Relaxed structures from a DFT study of interstitial H near the interface of amorphous HfO2 on amorphous InGaZnO4

They can include metastable forms and reference structures, such as a clean host or a free molecule. Learned potentials proposed many of the starting structures, and made any amorphous part.

A periodic cell (Ga20HHf40In20O160Zn20, net moment 1 μB), relaxed in r2SCAN:
261
Lattice="11 0 0 0 11 0 0 0 26.3517" pbc="T T T"
O 7.868 1.051 0.055
O 6.047 8.399 0.104
In 1.72 9.316 0.237
O 4.372 5.711 0.43
O 5.173 0.088 0.46
Ga 0.861 4.344 0.717
O 3.435 8.269 0.666
In 9.526 2.169 0.896
O 10.364 5.597 0.879
Zn 5.229 2.028 0.998
O 0.213 7.961 1.119
O 7.617 9.786 1.532
Zn 6.975 7.512 1.6
O 7.177 5.439 1.692
In 4.836 9.573 1.822
O 0.738 10.299 1.844
In 1.875 1.048 1.91
In 9.69 9.572 1.862
O 0.742 2.847 1.98
O 1.837 5.372 1.985
Zn 7.264 0.605 2.072
O 3.652 2.159 2.194
Ga 8.99 5.523 2.238
In 3.639 6.602 2.207
O 6.623 2.432 2.346
O 8.787 7.471 2.298
Ga 0.656 6.78 2.481
O 9.256 0.857 2.64
O 9.22 3.671 2.644
O 5.355 7.757 2.787
O 3.195 10.449 2.831
Zn 2.947 3.78 2.899
Zn 6.193 4.217 2.907
O 1.99 7.834 3.136
O 5.839 10.868 3.398
O 4.505 4.893 3.456
O 10.457 5.943 3.641
Ga 1.609 9.622 3.584
Zn 4.221 0.943 3.715
Zn 8.142 2.459 3.847
In 0.099 3.854 3.792
O 10.337 9.301 3.928
O 1.222 0.621 4.093
O 7.666 6 4.52
In 9.123 7.616 4.521
In 10.188 0.388 4.596
O 1.991 4.002 4.588
In 5.785 7.194 4.758
Ga 6.831 10.391 4.843
O 6.768 3.286 5.022
O 3.669 6.816 4.969
O 7.29 8.664 4.993
O 8.16 0.697 5.218
O 10.194 2.639 5.195
O 3.734 1.736 5.395
O 2.055 9.435 5.452
In 3.663 4.792 5.552
Ga 7.273 4.824 5.883
In 2.012 0.642 6.093
Zn 5.421 2.188 6.062
Ga 2.991 8.009 6.139
O 5.974 0.099 6.339
O 5.648 5.612 6.327
O 9.921 7.541 6.479
O 10.956 10.766 6.506
O 4.75 8.474 6.733
Zn 0.387 8.824 6.768
Ga 10.631 3.068 6.937
Ga 7.737 1 7.074
O 0.078 4.783 7.409
O 8.342 4.914 7.388
O 1.832 7.455 7.446
Ga 4.868 10.154 7.46
O 0.993 1.941 7.624
O 3.291 4.492 7.587
Ga 9.77 6.114 7.582
O 6.456 2.263 7.704
Zn 5.56 6.966 7.731
O 3.142 10.75 7.722
O 9.185 2.187 7.765
Zn 1.744 5.606 8.06
O 8.449 10.612 8.064
In 10.386 0.42 8.454
O 7.197 7.27 8.704
O 0.58 9.553 8.849
In 7.801 3.491 8.918
O 5.737 10.406 9.062
Zn 2.019 2.272 9.178
Ga 2.356 10.008 9.245
Ga 4.201 4.52 9.262
O 4.511 6.446 9.277
O 10.27 6.677 9.334
In 7.62 9.177 9.262
Zn 5.504 1.438 9.416
O 3.927 2.66 9.567
O 6.079 4.483 10.016
O 3.616 8.906 10.018
O 2.389 5.373 10.103
Ga 10.914 8.326 10.075
O 2.164 0.451 10.323
O 7.156 1.996 10.282
O 10.06 0.949 10.434
Ga 3.127 7.108 10.481
O 9.031 3.978 10.58
In 6.336 6.58 10.559
O 9.291 9.019 10.63
Ga 9.643 5.697 10.786
Ga 5.003 9.891 10.88
O 1.348 2.733 10.973
O 1.406 7.903 11.104
O 6.474 8.761 11.119
In 8.246 0.62 11.344
O 5.093 0.658 11.341
Zn 0.623 0.612 11.553
In 3.4 1.819 11.588
Ga 1.704 4.396 11.641
O 8.187 6.433 11.632
Zn 6.732 3.333 11.711
O 0.011 5.216 11.919
O 4.511 6.801 11.925
O 3.51 3.921 12.123
In 9.838 3.198 12.419
H 3.495 8.787 12.404
In 8.592 8.447 12.574
O 0.281 9.956 12.587
O 4.142 9.437 12.706
O 7.917 2.155 12.888
Ga 4.448 5.234 12.892
Ga 0.992 8.316 12.999
O 6.177 4.546 13.136
O 8.096 10.499 13.058
O 10.802 1.568 13.214
O 2.693 1.007 13.37
O 10.368 7.462 13.395
Zn 5.516 8.158 13.418
O 2.006 6.721 13.486
O 1.229 3.929 13.594
Zn 7.78 5.776 13.691
O 7.224 7.613 13.852
O 9.4 4.576 13.98
Zn 10.257 10.745 13.955
Hf 0.226 5.692 14.139
Zn 3.186 10.343 14.262
Hf 1.444 2.138 14.467
Hf 7.445 0.978 14.637
O 4.251 5.528 14.723
O 1.847 8.878 14.749
O 5.678 2.271 15.066
O 4.671 8.262 15.208
Hf 2.974 7.124 15.302
Hf 5.67 4.245 15.394
O 8.997 10.903 15.418
O 0.708 0.327 15.546
O 8.454 2.367 15.729
O 7.343 5.209 15.654
O 6.106 10.841 15.707
O 2.898 2.626 15.849
O 0.119 2.816 15.924
O 1.639 5.631 15.85
O 10.191 6.016 15.907
O 3.421 10.707 16.135
Hf 9.173 4.277 16.199
Hf 4.537 1.294 16.531
Hf 10.035 1.183 16.594
Hf 5.775 9.059 16.736
Hf 1.251 9.727 16.757
O 7.46 8.091 16.926
O 2.356 7.86 17.141
O 10.762 8.257 17.139
O 5.379 4.274 17.326
Hf 1.763 3.367 17.474
Hf 0.569 6.408 17.458
O 10.863 4.338 17.657
O 5.02 7.396 17.83
O 10.47 10.607 17.834
O 5.846 1.472 18.042
O 8.28 4.639 17.955
Hf 6.713 6.123 18.137
Hf 8.999 8.77 18.142
O 9.322 1.996 18.308
O 3.464 2.297 18.271
O 2.218 10.257 18.368
O 5.104 9.902 18.528
O 1.019 1.965 18.616
O 2.09 5.156 18.559
O 7.952 10.431 18.578
Hf 3.52 8.503 19.015
Hf 5.209 3.225 19.159
O 8.085 7.195 19.188
Hf 9.802 3.799 19.313
O 10.562 6.128 19.32
Hf 9.639 0.437 19.654
Hf 2.543 0.85 19.681
O 5.807 5.314 19.682
O 1.64 7.778 19.691
Hf 6.292 0.246 19.76
O 9.951 8.927 19.975
O 6.832 2.516 20.166
O 4.546 1.275 20.37
Hf 1.366 5.774 20.384
O 8.601 4.795 20.535
O 0.488 0.178 20.61
O 4.25 7.596 20.643
O 2.987 9.933 20.613
O 0.41 4.034 20.713
O 9.664 2.222 20.774
O 4.152 3.833 20.789
O 8.087 0.183 20.941
Hf 9.238 6.702 20.911
Hf 0.765 9.131 21.044
O 2.252 2.002 21.374
O 5.969 9.92 21.444
Hf 4.658 5.724 21.591
Hf 7.529 3.539 21.747
O 0.142 7.023 21.753
Hf 0.363 2.242 21.879
O 7.884 7.83 21.857
O 2.535 5.939 21.988
Hf 4.111 2.336 22.322
O 6.498 5.203 22.275
Hf 4.163 9.228 22.255
Hf 7.884 9.779 22.402
O 2.061 8.691 22.596
O 10.061 9.551 22.564
O 4.014 0.225 22.836
O 6.144 2.422 22.873
O 8.942 5.638 22.858
O 5.072 7.384 23.083
O 4.135 4.29 23.209
O 8.695 2.895 23.275
O 0.594 0.815 23.446
O 0.392 3.402 23.517
Hf 1.514 6.968 23.46
Hf 7.236 6.719 23.559
O 8.503 0.109 24.014
O 7.241 8.757 24.117
O 3.246 2.119 24.289
Hf 9.671 4.426 24.359
Hf 10.386 10.417 24.377
O 3.947 9.265 24.504
O 6.108 0.303 24.559
Hf 7.287 1.998 24.59
O 0.08 6.023 24.602
O 2.939 6.341 24.7
Hf 4.109 0.241 24.868
O 5.88 5.834 24.878
O 0.6 8.626 24.883
Hf 1.186 2.062 25.002
Hf 3.988 4.348 25.177
O 8.475 6.343 25.259
Hf 4.571 7.418 25.316
O 8.221 3.607 25.627
O 5.554 3.057 25.719
Hf 7.256 10.024 25.79
O 10.777 0.806 25.914
O 10.731 3.342 25.92
Hf 10.14 7.273 25.875
O 9.289 9.25 25.906
O 2.246 3.69 26.005
O 2.366 0.387 26.106
Zn 6.841 4.841 26.249

A periodic cell (Ga20HHf40In20O160Zn20, charge +1), relaxed in r2SCAN:
261
Lattice="11 0 0 0 11 0 0 0 26.3517" pbc="T T T"
O 7.874 1.047 0.05
O 6.054 8.401 0.098
In 1.726 9.322 0.222
O 4.382 5.709 0.425
O 5.187 0.086 0.457
Ga 0.879 4.34 0.712
O 3.439 8.271 0.658
In 9.533 2.166 0.878
O 10.392 5.606 0.882
Zn 5.239 2.025 0.979
O 0.214 7.971 1.112
O 7.636 9.778 1.526
Zn 6.984 7.504 1.58
O 7.189 5.433 1.67
In 4.85 9.567 1.812
In 9.704 9.565 1.849
O 0.754 10.3 1.846
In 1.895 1.045 1.9
O 0.764 2.844 1.98
O 1.849 5.364 1.989
Zn 7.268 0.596 2.059
O 3.67 2.159 2.191
Ga 9.002 5.514 2.222
In 3.64 6.605 2.186
O 6.621 2.424 2.347
O 8.79 7.458 2.298
Ga 0.656 6.774 2.464
O 9.255 0.872 2.643
O 9.233 3.669 2.632
O 5.361 7.745 2.775
O 3.217 10.447 2.83
Zn 2.96 3.781 2.892
Zn 6.184 4.216 2.852
O 1.996 7.824 3.129
O 5.861 10.858 3.401
O 4.522 4.891 3.467
O 10.467 5.935 3.638
Ga 1.635 9.615 3.569
Zn 4.25 0.946 3.701
Zn 8.149 2.45 3.82
In 0.112 3.851 3.78
O 10.332 9.295 3.921
O 1.243 0.608 4.093
O 7.669 5.975 4.517
In 9.12 7.606 4.499
In 10.204 0.383 4.577
O 2.005 3.985 4.587
In 5.79 7.157 4.734
Ga 6.845 10.366 4.846
O 6.799 3.238 5.041
O 3.681 6.808 4.978
O 7.284 8.633 4.995
O 8.185 0.654 5.233
O 10.211 2.627 5.179
O 3.761 1.73 5.391
O 2.072 9.418 5.446
In 3.658 4.787 5.554
Ga 7.274 4.793 5.87
In 2.045 0.615 6.078
Zn 5.455 2.143 6.059
Ga 3.012 8 6.153
O 5.998 0.072 6.349
O 5.654 5.582 6.33
O 9.933 7.52 6.454
O 10.973 10.749 6.485
O 4.762 8.465 6.744
Zn 0.405 8.807 6.712
Ga 10.659 3.033 6.918
Ga 7.76 0.967 7.077
O 0.107 4.749 7.381
O 8.351 4.893 7.375
O 1.82 7.421 7.42
Ga 9.797 6.07 7.52
Ga 4.899 10.133 7.495
O 1.024 1.914 7.603
O 3.288 4.46 7.589
O 6.484 2.236 7.707
Zn 5.603 6.965 7.713
O 3.171 10.746 7.714
O 9.216 2.161 7.764
Zn 1.758 5.593 8.082
O 8.482 10.59 8.083
In 10.429 0.387 8.429
O 7.222 7.285 8.71
O 0.633 9.531 8.813
In 7.822 3.471 8.901
Zn 2.103 2.302 9.109
O 5.768 10.403 9.081
Ga 4.229 4.543 9.246
O 4.529 6.448 9.243
O 10.274 6.611 9.283
In 7.623 9.194 9.285
Ga 2.397 10.022 9.259
Zn 5.527 1.393 9.421
O 3.979 2.688 9.574
Ga 10.964 8.229 9.945
O 6.112 4.486 9.996
O 3.664 8.914 9.993
O 2.409 5.411 10.113
O 2.195 0.502 10.28
O 7.181 1.994 10.273
O 10.089 0.829 10.413
In 6.329 6.593 10.548
Ga 3.179 7.147 10.518
O 9.029 3.952 10.591
O 9.411 8.971 10.647
Ga 9.618 5.684 10.76
O 1.348 2.798 10.883
O 1.414 7.92 11.062
O 6.552 8.795 11.114
Ga 4.957 9.863 11.073
O 5.121 0.691 11.333
In 8.283 0.696 11.367
Zn 0.7 0.921 11.507
In 3.446 1.859 11.577
Ga 1.68 4.435 11.637
O 8.169 6.411 11.613
Zn 6.722 3.356 11.687
H 10.613 9.804 11.77
O 10.985 5.257 11.906
O 4.552 6.755 11.874
O 3.45 3.922 12.184
In 9.799 3.278 12.498
In 8.51 8.389 12.539
O 0.263 10.004 12.48
O 4.229 9.445 12.745
O 7.869 2.164 12.907
Ga 4.436 5.24 12.893
Ga 1.078 8.275 12.935
O 8.226 10.483 13.008
O 6.154 4.524 13.141
O 10.722 1.576 13.159
O 2.559 1.019 13.26
O 2.008 6.643 13.419
O 10.393 7.534 13.358
Zn 5.461 8.243 13.479
O 1.087 3.897 13.582
Zn 7.695 5.778 13.741
O 7.156 7.606 13.849
Zn 10.153 10.8 13.934
O 9.338 4.643 13.997
Hf 0.194 5.735 14.136
Zn 3.276 10.346 14.115
Hf 1.396 2.117 14.48
O 1.831 8.873 14.629
Hf 7.353 1.02 14.66
O 4.241 5.546 14.72
O 5.598 2.273 15.08
Hf 2.962 7.153 15.247
O 4.667 8.248 15.307
O 0.573 0.297 15.433
Hf 5.628 4.252 15.424
O 8.862 10.908 15.431
O 8.364 2.397 15.726
O 7.301 5.219 15.697
O 6.012 10.841 15.702
O 2.836 2.637 15.831
O 1.61 5.681 15.81
O 0.038 2.788 15.919
O 10.163 6.037 15.91
O 3.247 10.777 16.007
Hf 9.161 4.291 16.217
Hf 4.478 1.261 16.532
Hf 9.941 1.168 16.579
Hf 1.277 9.769 16.695
Hf 5.826 9.039 16.767
O 7.499 8.047 16.917
O 2.365 7.895 17.089
O 10.779 8.283 17.11
O 5.33 4.288 17.341
Hf 0.575 6.439 17.446
Hf 1.74 3.373 17.484
O 10.861 4.355 17.639
O 10.485 10.633 17.801
O 5.065 7.417 17.888
O 5.831 1.481 18.018
O 8.283 4.627 17.971
Hf 6.734 6.122 18.149
Hf 9.019 8.764 18.13
O 3.441 2.279 18.249
O 9.299 1.991 18.302
O 2.223 10.294 18.324
O 2.093 5.165 18.536
O 5.07 9.944 18.482
O 7.94 10.414 18.533
O 0.996 2.018 18.671
Hf 3.523 8.514 18.999
Hf 5.196 3.217 19.151
O 8.106 7.196 19.196
Hf 9.826 3.779 19.31
O 10.57 6.144 19.308
Hf 9.665 0.419 19.645
Hf 6.3 0.264 19.735
Hf 2.537 0.852 19.682
O 5.827 5.3 19.693
O 1.643 7.784 19.653
O 9.968 8.991 19.949
O 6.824 2.499 20.153
O 4.54 1.279 20.356
Hf 1.375 5.782 20.369
O 8.625 4.774 20.538
O 0.513 0.181 20.605
O 4.247 7.603 20.633
O 2.984 9.932 20.589
O 0.413 4.051 20.719
O 9.686 2.204 20.76
O 4.145 3.836 20.78
O 8.096 0.176 20.908
Hf 9.247 6.681 20.915
Hf 0.779 9.133 21.03
O 2.26 2.008 21.378
O 5.973 9.927 21.418
Hf 4.668 5.727 21.58
Hf 7.518 3.534 21.73
O 0.154 7.037 21.733
O 7.898 7.832 21.845
Hf 0.373 2.246 21.874
O 2.542 5.943 21.975
Hf 4.173 9.226 22.238
Hf 4.114 2.338 22.314
O 6.51 5.204 22.272
Hf 7.889 9.781 22.381
O 2.074 8.694 22.584
O 10.068 9.559 22.55
O 4.019 0.223 22.824
O 6.149 2.416 22.866
O 8.959 5.655 22.857
O 5.083 7.388 23.069
O 4.146 4.293 23.2
O 8.699 2.906 23.252
O 0.603 0.819 23.442
Hf 1.526 6.971 23.448
O 0.4 3.404 23.516
Hf 7.247 6.725 23.55
O 8.509 0.118 23.998
O 7.25 8.762 24.103
O 3.257 2.119 24.284
Hf 9.687 4.422 24.343
Hf 10.391 10.419 24.361
O 3.955 9.264 24.494
O 6.115 0.302 24.553
Hf 7.301 1.992 24.573
O 0.09 6.024 24.59
O 2.948 6.343 24.693
Hf 4.119 0.239 24.854
O 5.888 5.84 24.869
O 0.609 8.629 24.872
Hf 1.198 2.062 24.997
Hf 4.002 4.348 25.167
O 8.482 6.341 25.261
Hf 4.578 7.42 25.303
O 8.243 3.595 25.616
O 5.57 3.061 25.711
Hf 7.267 10.022 25.779
O 10.787 0.805 25.911
O 10.746 3.346 25.918
Hf 10.152 7.274 25.86
O 9.297 9.251 25.893
O 2.263 3.687 26.003
O 2.379 0.388 26.104
Zn 6.865 4.84 26.219

A periodic cell (Ga20HHf40In20O160Zn20, charge -1), relaxed in r2SCAN:
261
Lattice="11 0 0 0 11 0 0 0 26.3517" pbc="T T T"
O 7.867 1.04 0.045
O 6.052 8.379 0.093
In 1.726 9.295 0.233
O 5.17 0.071 0.446
O 4.37 5.694 0.425
Ga 0.856 4.329 0.714
O 3.441 8.252 0.66
In 9.527 2.154 0.9
O 10.349 5.57 0.858
Zn 5.235 2.011 1.004
O 0.221 7.934 1.109
O 7.604 9.777 1.522
Zn 6.972 7.497 1.603
O 7.17 5.42 1.7
In 4.84 9.562 1.821
O 0.742 10.278 1.825
In 1.868 1.033 1.911
In 9.686 9.569 1.853
O 0.732 2.832 1.971
O 1.832 5.359 1.973
Zn 7.275 0.597 2.082
O 3.647 2.146 2.18
Ga 8.988 5.505 2.228
In 3.643 6.582 2.215
O 6.632 2.422 2.341
O 8.791 7.459 2.272
Ga 0.66 6.767 2.481
O 9.279 0.806 2.602
O 9.214 3.648 2.642
O 5.355 7.746 2.784
O 3.192 10.437 2.819
Zn 2.952 3.76 2.913
Zn 6.199 4.203 2.949
O 1.995 7.823 3.123
O 5.83 10.862 3.382
O 4.495 4.885 3.453
O 10.448 5.927 3.622
Ga 1.604 9.608 3.577
Zn 4.215 0.93 3.713
In 0.097 3.841 3.791
Zn 8.137 2.466 3.877
O 10.345 9.285 3.909
O 1.214 0.612 4.071
O 7.654 6.008 4.521
In 9.119 7.612 4.51
In 10.179 0.373 4.584
O 1.986 4.011 4.582
In 5.778 7.217 4.774
Ga 6.818 10.402 4.84
O 6.732 3.321 5
O 3.663 6.817 4.958
O 7.296 8.679 4.954
O 8.14 0.729 5.173
O 10.18 2.626 5.182
O 3.714 1.748 5.372
O 2.061 9.429 5.433
In 3.652 4.803 5.568
Ga 7.253 4.841 5.893
In 2.007 0.629 6.081
Zn 5.393 2.194 6.07
Ga 2.998 8.012 6.141
O 5.95 0.115 6.317
O 5.639 5.642 6.347
O 9.935 7.524 6.451
O 10.961 10.75 6.477
O 4.762 8.493 6.698
Zn 0.39 8.811 6.765
Ga 10.624 3.057 6.931
Ga 7.721 1.008 7.055
O 0.087 4.774 7.372
O 8.329 4.929 7.391
O 1.825 7.443 7.423
Ga 4.873 10.16 7.479
O 0.986 1.929 7.602
O 3.265 4.47 7.599
Ga 9.778 6.103 7.561
O 9.169 2.19 7.75
O 6.453 2.279 7.684
Zn 5.604 7.027 7.745
O 3.131 10.748 7.705
O 8.443 10.561 7.937
Zn 1.735 5.613 8.092
In 10.348 0.387 8.415
O 7.218 7.368 8.729
O 0.587 9.541 8.837
In 7.789 3.506 8.925
Zn 2.089 2.324 9.088
O 5.706 10.438 9.077
O 4.499 6.487 9.242
Ga 4.209 4.565 9.261
O 10.311 6.632 9.308
Ga 2.361 10.026 9.251
Zn 5.483 1.41 9.416
In 7.61 9.287 9.357
O 3.947 2.69 9.581
O 6.067 4.532 10.013
Ga 10.943 8.279 10.043
O 3.624 8.929 10.006
O 2.417 5.394 10.132
O 2.137 0.492 10.293
O 7.091 2.078 10.296
O 9.915 0.914 10.373
O 9.094 3.962 10.548
In 6.34 6.614 10.548
Ga 3.169 7.15 10.53
O 9.368 8.942 10.698
Ga 9.655 5.692 10.777
O 1.336 2.783 10.89
O 1.419 7.904 11.107
Ga 4.912 9.855 11.09
O 6.464 8.748 11.176
In 8.062 0.526 11.287
O 5.095 0.677 11.372
Zn 0.524 0.944 11.353
In 3.381 1.801 11.583
Ga 1.68 4.414 11.644
Zn 6.595 3.3 11.719
O 8.188 6.381 11.651
O 0.016 5.274 11.94
O 4.534 6.727 11.9
O 3.458 3.871 12.194
In 9.672 3.186 12.445
In 8.562 8.382 12.585
O 0.626 10.111 12.678
O 4.186 9.396 12.767
O 7.825 2.081 12.898
Ga 4.414 5.21 12.904
Ga 1.141 8.278 12.977
H 1.393 10.649 12.995
O 8.281 10.468 13.106
O 10.767 1.591 13.165
O 6.142 4.491 13.171
O 2.579 0.92 13.336
O 10.453 7.57 13.407
Zn 5.476 8.173 13.403
O 2.045 6.65 13.48
O 1.182 3.921 13.606
Zn 7.719 5.753 13.693
O 7.178 7.582 13.869
Zn 10.156 10.794 13.868
O 9.368 4.592 13.983
Hf 0.221 5.713 14.121
Zn 3.432 10.278 14.237
Hf 1.421 2.135 14.462
Hf 7.421 0.961 14.668
O 4.252 5.503 14.744
O 1.878 8.828 14.759
O 5.652 2.244 15.098
Hf 2.994 7.11 15.307
O 4.694 8.226 15.294
Hf 5.662 4.223 15.409
O 0.645 0.299 15.498
O 8.941 10.886 15.482
O 8.441 2.369 15.716
O 7.331 5.194 15.683
O 6.057 10.815 15.718
O 2.88 2.61 15.836
O 0.102 2.791 15.925
O 1.635 5.626 15.852
O 10.187 6.014 15.902
O 3.341 10.729 16.092
Hf 9.178 4.272 16.196
Hf 4.515 1.266 16.545
Hf 10.015 1.152 16.595
Hf 1.29 9.729 16.702
Hf 5.826 9.021 16.761
O 7.506 8.042 16.925
O 10.79 8.256 17.126
O 2.385 7.84 17.157
O 5.367 4.261 17.344
Hf 0.58 6.406 17.448
Hf 1.757 3.357 17.467
O 10.866 4.33 17.65
O 10.478 10.598 17.842
O 5.068 7.386 17.884
O 5.848 1.46 18.044
O 8.293 4.61 17.961
Hf 6.734 6.097 18.145
Hf 9.028 8.753 18.134
O 9.313 1.974 18.314
O 3.459 2.275 18.262
O 2.231 10.255 18.347
O 5.095 9.903 18.517
O 1.014 1.971 18.63
O 2.097 5.138 18.557
O 7.945 10.395 18.571
Hf 3.524 8.494 19.008
Hf 5.207 3.208 19.162
O 8.103 7.176 19.192
Hf 9.813 3.774 19.307
O 10.572 6.119 19.316
Hf 9.648 0.415 19.653
Hf 2.538 0.833 19.677
O 5.824 5.287 19.695
O 1.645 7.765 19.693
Hf 6.294 0.234 19.753
O 9.96 8.919 19.974
O 6.831 2.498 20.17
O 4.543 1.261 20.367
Hf 1.371 5.761 20.378
O 8.614 4.771 20.532
O 0.498 0.163 20.605
O 4.248 7.583 20.645
O 2.983 9.918 20.608
O 0.413 4.024 20.715
O 9.672 2.201 20.774
O 4.144 3.821 20.786
O 8.088 0.165 20.932
Hf 9.244 6.681 20.91
Hf 0.773 9.116 21.042
O 2.254 1.988 21.375
O 5.97 9.905 21.438
Hf 4.66 5.71 21.589
Hf 7.532 3.528 21.746
O 0.145 7.01 21.751
Hf 0.367 2.233 21.88
O 7.891 7.812 21.855
O 2.536 5.925 21.986
Hf 4.111 2.321 22.319
O 6.5 5.188 22.277
Hf 4.166 9.21 22.252
Hf 7.888 9.763 22.397
O 2.065 8.677 22.596
O 10.063 9.539 22.558
O 4.013 0.209 22.83
O 6.144 2.41 22.869
O 8.943 5.618 22.854
O 5.076 7.367 23.08
O 4.137 4.277 23.206
O 8.695 2.882 23.275
O 0.595 0.801 23.441
O 0.392 3.39 23.516
Hf 1.513 6.953 23.458
Hf 7.237 6.705 23.559
O 8.504 0.094 24.005
O 7.242 8.745 24.11
O 3.247 2.105 24.284
Hf 9.667 4.415 24.364
Hf 10.384 10.403 24.374
O 6.107 0.292 24.55
O 3.952 9.249 24.497
Hf 7.286 1.987 24.588
O 0.078 6.011 24.598
O 2.938 6.325 24.695
Hf 4.108 0.226 24.864
O 5.881 5.818 24.878
O 0.599 8.612 24.878
Hf 1.185 2.044 25
Hf 3.985 4.332 25.175
O 8.474 6.331 25.249
Hf 4.572 7.401 25.318
O 8.211 3.602 25.622
O 5.55 3.041 25.718
Hf 7.251 10.013 25.787
O 10.776 0.788 25.905
O 10.726 3.32 25.914
Hf 10.137 7.26 25.875
O 9.287 9.237 25.902
O 2.239 3.677 25.995
O 2.364 0.372 26.093
Zn 6.822 4.819 26.262
